Relaxed structures: amorphous Hf50Y50 oxynitride with 15% N

A learned potential made each cell by melting and quenching, and DFT then relaxed it at 0 K.

A cell of the glass, with its volume free (Hf19N9O53Y19), relaxed in r2SCAN+rVV10:
100
Lattice="11.1191 0 0 0 11.1191 0 0 0 11.1191" pbc="T T T"
O 9.738 2.311 0.172
N 10.262 10.75 0.197
O 1.409 8.458 0.494
Y 8.792 6.48 0.625
Y 2.664 1.327 0.692
Hf 11.084 3.97 0.726
N 4.292 8.443 0.781
Y 5.154 3.994 0.945
Y 2.346 6.474 0.884
O 6.544 6.674 0.908
Hf 5.815 10.31 1.185
O 7.648 0.054 1.834
Hf 9.665 1.005 1.767
O 4.079 5.667 1.895
O 9.822 5.08 1.957
Hf 0.458 9.516 1.95
O 2.075 10.766 2.016
O 3.342 2.827 2.053
O 9.766 8.105 2.132
N 0.273 2.449 2.247
O 1.292 5.051 2.211
Hf 5.188 7.341 2.362
O 5.038 0.387 2.698
O 6.095 3.285 2.724
O 6.331 8.982 2.666
O 8.498 2.166 2.932
Hf 1.879 3.434 3.18
O 10.308 10.724 3.163
Hf 6.651 1.427 3.472
Y 8.216 9.549 3.536
Y 9.822 3.61 3.732
N 1.14 8.697 3.694
O 6.13 6.339 3.846
Y 3.387 10.424 3.828
Y 10.465 6.935 3.9
O 3.981 8.147 3.983
Y 5.523 4.314 4.518
O 7.605 0.142 4.711
O 9.171 5.418 4.715
O 3.397 3.62 4.76
O 0.687 3.473 4.931
O 1.133 6.174 5.044
O 9.558 8.669 5.082
Hf 11.106 10.132 5.088
Hf 2.292 7.804 5.199
O 1.816 0.098 5.32
O 6.184 2.371 5.302
O 4.681 11.115 5.52
Hf 5.569 7.106 5.604
O 9.204 2.91 5.739
O 10.178 0.532 5.998
Hf 2.161 4.733 6.097
N 3.747 6.15 6.139
Y 3.999 1.954 6.346
N 6.533 8.726 6.303
N 6.738 5.576 6.392
O 0.926 8.858 6.394
Y 8.051 1.235 6.565
Hf 8.683 4.741 6.561
O 3.543 8.861 6.607
Hf 0.118 2.317 6.654
Hf 5.22 10.021 7.094
N 2.1 2.931 7.16
O 9.624 6.314 7.332
Y 8.368 8.031 7.357
Y 2.003 10.475 7.558
O 10.518 3.793 7.768
O 7.746 3.527 8.046
O 1.812 5.552 7.998
O 6.547 0.197 8.112
O 3.881 0.394 8.078
O 0.546 0.864 8.065
O 4.793 3.018 8.137
Y 3.27 7.181 8.173
Y 6.025 4.892 8.466
O 9.322 9.541 8.563
O 9.203 1.399 8.913
Y 10.894 5.632 8.935
O 7.093 6.948 9.038
O 1.924 8.661 9.003
O 4.604 8.852 9.101
Y 2.607 3.732 9.183
Hf 5.145 1.35 9.476
O 4.368 6.02 9.746
Y 8.117 10.783 9.846
Hf 11.036 1.112 9.935
Hf 8.282 3.059 9.929
Y 11.035 9.045 9.878
O 1.629 10.962 10.19
O 10.13 7.225 10.26
Hf 5.792 7.627 10.348
O 9.59 4.625 10.444
O 6.919 1.526 10.459
O 1.166 2.576 10.539
O 6.75 4.222 10.515
O 4.042 2.725 10.578
Hf 3.165 9.542 10.551
O 1.293 5.143 10.662
O 6.879 9.298 10.85
N 4.41 0.026 10.938

A cell of the glass, with its volume free (Hf19N9O53Y19), relaxed in r2SCAN+rVV10:
100
Lattice="11.077 0 0 0 11.077 0 0 0 11.077" pbc="T T T"
Hf 8.559 8.532 0.038
Y 6.086 3.257 0.241
Y 0.988 1.964 0.362
O 10.209 9.726 0.485
O 7.611 1.602 0.598
N 5.531 5.741 0.57
Hf 5.231 7.723 1.014
Y 1.261 7.719 1.141
O 10.397 4.734 1.156
Y 3.459 4.979 1.222
O 2.772 0.966 1.292
O 4.64 9.745 1.372
Y 8.161 5.605 1.485
N 7.31 7.898 1.532
O 10.451 1.571 1.84
O 1.791 3.493 1.872
O 1.642 9.743 1.896
O 4.663 2.847 1.98
O 7.248 3.77 2.141
N 3.403 7.435 2.17
Hf 8.477 1.761 2.358
Y 10.6 10.253 2.556
O 8.439 10.914 2.677
O 10.713 7.967 2.796
Hf 2.963 2.064 2.911
Hf 11.063 3.965 2.916
Hf 3.344 9.792 2.948
O 4.19 4.998 3.324
Y 6.992 9.362 3.361
Hf 5.7 3.701 3.481
O 9.222 5.163 3.471
O 2.629 0.344 4.024
O 7.115 2.159 3.984
O 9.728 2.729 3.982
O 0.676 5.42 4.048
O 5.086 10.519 3.994
O 1.314 2.535 4.125
Hf 3.798 6.786 4.123
Hf 10.033 6.813 4.314
O 8.299 7.929 4.39
O 4.39 2.43 4.568
N 5.475 7.791 4.575
O 2.86 8.678 4.687
O 10.535 10.711 4.843
O 6.437 4.955 5
Hf 6.01 0.898 5.127
Hf 10.947 1.592 5.256
O 7.389 10.634 5.273
Y 8.344 3.799 5.401
O 3.315 5.653 5.807
Hf 7.08 7.134 5.813
O 0.14 7.233 5.911
O 8.827 5.946 5.993
Y 2.782 1.716 6.068
Hf 4.385 9.143 6.09
Y 1.076 9.303 6.111
Y 1.236 5.295 6.277
O 6.36 2.448 6.534
O 4.631 0.155 6.589
O 9.481 1.988 6.568
O 0.94 3.091 6.566
O 1.068 0.498 6.691
Y 5.034 4.51 6.746
Y 8.965 10.511 6.79
O 8.029 8.514 7.015
O 5.578 7.962 7.173
N 2.894 8.739 7.432
O 10.644 9.084 7.647
N 3.825 2.827 7.755
O 6.892 5.16 7.815
Y 9.512 7.191 7.963
O 7.19 0.186 8.07
Hf 5.378 1.451 8.153
O 9.917 4.993 8.329
Y 0.108 1.909 8.36
O 1.733 5.881 8.374
O 4.349 5.692 8.672
Hf 8.277 3.941 8.845
Y 6.367 9.297 8.82
O 9.766 0.112 8.862
Hf 3.035 7.396 8.945
Hf 2.911 4.082 9.128
O 6.742 2.439 9.302
O 4.859 0.03 9.455
N 7.655 7.578 9.539
Hf 6.238 6.134 9.636
Y 0.179 9.705 9.638
O 9.443 2.503 9.669
N 1.155 3.33 9.728
Hf 8.151 0.875 9.81
O 1.379 0.431 9.913
O 4.843 7.977 10.059
Y 0.074 5.231 10.189
O 10.361 7.441 10.26
O 2.106 8.677 10.292
N 7.716 4.8 10.472
O 7.589 10.14 10.519
O 4 3.539 10.626
Y 3.282 10.566 10.792
O 2.066 6.002 10.963

A cell of the glass, with its volume free (Hf19N10O53Y20), relaxed in r2SCAN+rVV10:
102
Lattice="11.1831 0 0 0 11.1831 0 0 0 11.1831" pbc="T T T"
O 9.705 6.652 0.046
Hf 9.192 0.321 0.099
O 4.31 8.478 0.213
O 7.171 7.286 0.322
O 2.517 0.016 0.35
O 4.776 5.422 0.441
O 9.971 9.69 0.618
Hf 3.683 1.65 0.743
Hf 0.243 6.064 0.836
O 10.542 4.181 0.968
N 11.124 1.128 1.05
O 2.263 6.625 1.264
Y 0.876 9.825 1.345
Hf 0.88 2.92 1.698
Y 8.883 8.139 1.677
O 6.551 9.205 1.726
Y 6.9 5.199 1.904
O 8.53 0.72 2.017
Y 3.356 4.823 2.018
O 5.155 1.118 2.054
O 0.016 7.798 2.105
N 2.837 2.641 2.387
Y 4.664 8.235 2.505
O 2.501 8.98 2.622
O 8.762 6.11 2.757
Y 6.67 11 2.827
N 0.779 5.233 2.925
Hf 10.26 0.912 3.123
O 5.223 4.262 3.069
Hf 1.585 7.172 3.274
O 8.2 3.48 3.431
Hf 9.965 4.618 3.53
O 6.105 6.722 3.463
O 0.469 10.664 3.54
N 10.998 2.714 3.605
O 3.497 6.453 3.556
O 8.833 8.927 3.782
Y 4.533 2.24 3.9
N 4.675 9.912 4.018
Hf 2.711 10.226 4.292
O 6.322 0.905 4.718
O 9.125 0.571 4.771
Hf 4.905 5.496 4.771
Y 7.906 7.172 4.771
O 2.903 1.016 4.939
O 1.378 8.393 4.941
Hf 7.836 2.231 4.965
O 3.567 3.926 5.223
Y 10.414 9.545 5.179
O 9.502 5.409 5.331
Y 1.404 3.086 5.385
O 6.184 3.373 5.598
O 6.448 5.949 6.059
Y 5.481 10.589 6.113
O 3.825 6.645 6.188
O 6.649 8.692 6.349
O 3.004 9.939 6.315
O 0.586 1.142 6.402
O 9.26 7.838 6.38
O 8.742 2.685 6.649
O 0.663 4.651 6.809
Hf 2.464 7.975 6.869
Hf 2.434 0.636 7.125
Hf 10.504 6.144 7.096
Y 4.528 3.187 7.198
Y 7.618 4.474 7.241
O 9.979 10.175 7.242
O 4.553 0.975 7.41
O 2.465 2.643 7.443
Hf 8.177 9.226 7.641
O 7.344 11.074 7.626
Y 9.954 1.161 7.687
Y 5.452 7.227 7.65
N 0.707 7.545 7.666
O 6.322 3.171 8.481
N 9.305 5.333 8.56
N 3.6 8.234 8.6
Y 1.605 4.071 8.878
O 3.887 4.81 8.944
O 6.545 5.783 8.868
N 1.867 10.992 8.875
O 11.118 2.588 9.148
O 9.232 8.295 9.121
O 6.795 8.369 9.059
Y 0.017 9.15 9.111
Y 6.426 1.039 9.335
O 10.473 0.051 9.685
Hf 8.205 6.716 9.832
Hf 3.192 9.819 9.946
O 8.495 1.825 9.99
Hf 5.606 4.343 10.087
O 4.991 10.694 10.101
Hf 0.97 1.165 10.288
Y 9.445 3.745 10.271
O 1.138 5.68 10.264
Y 3.097 6.762 10.407
O 5.078 2.48 10.709
O 1.563 8.713 10.679
O 7.471 10.661 10.729
Hf 6.191 9.11 10.89
N 2.034 2.787 10.99
O 7.48 4.55 11.027

A cell of the glass, with its volume free (Hf19N9O53Y19), relaxed in r2SCAN+rVV10:
100
Lattice="11.1325 0 0 0 11.1325 0 0 0 11.1325" pbc="T T T"
Hf 3.908 0.907 0.091
O 0.975 2.806 0.092
O 10.312 5.343 0.157
O 1.913 5.443 0.394
O 9.373 3.025 0.546
N 5.996 0.202 0.565
Hf 7.838 1.517 0.626
N 5.384 8.394 0.636
O 8.292 7.076 1.115
N 2.292 0.158 1.221
Hf 8.541 4.785 1.202
O 6.988 3.27 1.292
O 4.822 5.367 1.258
Y 0.031 1.041 1.481
Hf 6.286 6.76 1.572
O 0.326 7.598 1.667
O 4.137 2.327 1.761
Y 0.606 4.191 1.862
Hf 9.652 8.487 1.88
Hf 6.278 9.854 1.976
Y 1.799 9.291 2.056
Hf 5.366 3.715 2.438
O 8.161 9.795 2.485
O 10.866 10.135 2.474
O 8.853 1.358 2.638
O 9.715 4.582 2.826
O 7.094 5.293 2.75
O 6.136 7.971 3.222
Y 2.935 1.076 3.304
N 1.005 2.332 3.317
O 1.336 5.582 3.303
O 9.517 7.472 3.567
O 5.391 10.754 3.553
O 4.357 4.577 3.947
O 6.139 2.625 4.004
O 2.592 10.037 4.011
Y 8.4 3.039 4.081
Y 9.215 10.828 4.29
O 3.152 7.515 4.447
Hf 2.83 5.576 4.597
Y 10.687 5.801 4.567
Y 7.609 6.95 4.643
Y 4.816 8.862 4.754
Hf 5.789 0.91 5.169
O 3.842 1.54 5.308
O 7.415 4.715 5.308
Hf 0.621 2.643 5.361
O 10.085 3.74 5.394
O 8.098 9.304 5.445
O 10.756 0.806 5.48
O 7.836 1.157 5.453
O 1.598 4.416 5.758
Y 1.878 8.862 5.781
Y 5.44 3.982 5.924
O 9.293 6.625 6.149
O 0.8 6.93 6.122
N 6.065 7.575 6.216
O 5.488 10.357 6.307
O 3.902 5.507 6.425
O 10.977 9.378 6.514
O 5.69 2.01 7.009
Hf 7.043 9.181 7.082
O 1.384 1.838 7.189
O 2.224 10.491 7.218
Hf 0.25 0.143 7.316
Y 8.407 4.931 7.265
Hf 10.377 7.665 7.46
Y 2.044 5.796 7.645
O 3.251 7.855 7.616
Y 3.612 1.106 7.701
Hf 5.088 6.613 7.783
Y 7.72 1.54 7.899
N 6.262 4.912 7.906
O 9.156 3.17 8.132
O 9.559 0.388 8.161
O 8.794 8.694 8.296
O 7.015 10.659 8.604
O 9.313 6.246 8.849
O 1.081 4.28 8.865
O 0.746 7.3 8.851
O 6.264 7.96 8.993
Y 2.321 9.294 9.12
O 0.32 10.232 9.224
N 3.779 5.443 9.374
N 4.039 10.675 9.605
Hf 9.463 10.189 9.692
N 3.835 2.428 9.793
Y 10.389 3.53 9.805
Y 5.767 3.953 9.818
O 7.221 2.217 9.959
Hf 8.101 7.36 10.061
Hf 5.865 9.854 10.093
Hf 2.463 3.889 10.189
O 10.027 8.302 10.746
O 7.09 5.63 10.832
O 7.828 9.317 10.766
Hf 0.439 6.938 10.899
O 9.487 0.446 11.127
Y 3.691 6.747 11.113
O 2.126 8.221 11.074

A cell of the glass, with its volume free (Hf19N9O53Y19), relaxed in r2SCAN+rVV10:
100
Lattice="11.1001 0 0 0 11.1001 0 0 0 11.1001" pbc="T T T"
O 2.905 8.881 0.009
O 0.059 5.027 0.069
Y 7.691 1.554 0.249
O 2.981 5.335 0.208
O 1.017 10.866 0.176
Y 11.035 1.937 0.398
Y 10.062 9.598 0.792
O 2.032 2.738 1.038
O 6.077 8.36 0.99
O 3.901 0.426 1.07
Y 3.874 7.224 1.078
Hf 9.423 4.854 1.16
Hf 5.548 10.286 1.481
N 7.802 6.141 1.639
Hf 2.3 10.116 1.64
N 4.945 3.437 1.923
Y 1.378 4.899 1.918
O 6.674 0.774 2.062
O 8.043 3.177 2.138
O 10.673 3.391 2.214
Hf 3.331 2.157 2.397
O 10.582 6.003 2.476
O 8.815 8.783 2.483
O 0.743 9.288 2.518
N 9.805 0.616 2.604
O 3.925 9.223 2.558
N 2.525 6.639 2.895
O 5.213 6.795 2.906
Hf 7.149 7.564 2.945
O 2.156 0.571 2.969
Hf 6.382 2.558 3.125
O 6.54 9.665 3.295
Hf 9.474 2.537 3.577
Hf 4.439 4.977 3.563
Hf 8.562 10.414 3.654
Y 0.247 7.498 3.836
O 4.704 1.391 3.963
N 2.923 3.504 3.981
Y 0.478 0.099 4.155
O 6.099 4.124 4.329
Hf 3.638 7.775 4.258
O 7.662 1.528 4.56
O 10.246 9.585 4.59
O 7.476 7.031 4.827
O 9.163 4.123 4.88
Y 5.859 10.928 5.035
O 10.324 1.66 5.249
N 4.14 6.079 5.276
O 2.056 8.44 5.413
Hf 3.278 1.97 5.494
O 1.239 5.68 5.625
O 4.846 9.048 5.608
N 7.962 10.271 5.736
O 1.946 0.451 5.813
Y 7.309 5.006 5.941
O 10.527 7.414 6.007
Hf 2.966 4.751 6.253
Y 10.642 4.437 6.43
O 1.668 3.087 6.543
O 4.569 0.654 6.62
Hf 8.6 1.288 6.608
O 4.362 3.265 6.576
Y 6.748 8.217 6.565
Hf 9.783 9.313 6.564
Y 3.146 10.031 6.89
Hf 1.245 7.216 7.027
O 7.35 3.032 7.181
O 10.071 0.023 7.344
O 6.195 6.294 7.413
O 8.905 5.263 7.609
Y 0.668 1.402 7.685
O 9.798 2.685 7.784
O 8.497 8.568 7.932
O 2.95 5.616 8.024
O 0.206 8.733 7.991
Y 5.567 2.12 8.08
O 7.36 0.568 8.158
O 2.712 8.236 8.236
O 0.35 5.833 8.266
Y 4.597 7.029 8.589
O 5.894 8.921 8.598
N 2.173 10.971 8.648
Hf 8.486 3.789 8.941
Y 9.84 7.115 9.117
Hf 7.485 10.005 9.363
O 4.017 2.826 9.508
N 0.986 2.416 9.627
Hf 1.526 9.307 9.618
Y 1.593 4.541 9.673
O 6.733 3.099 9.877
O 8.534 5.566 10.218
Y 2.748 1.258 10.25
O 5.373 6.247 10.491
O 8.396 8.463 10.512
O 9.021 0.013 10.608
O 0.016 8.278 10.551
O 6.285 10.864 10.745
O 9.25 3.07 10.781
Y 4.911 4.121 10.922
Hf 7.204 6.942 11.041
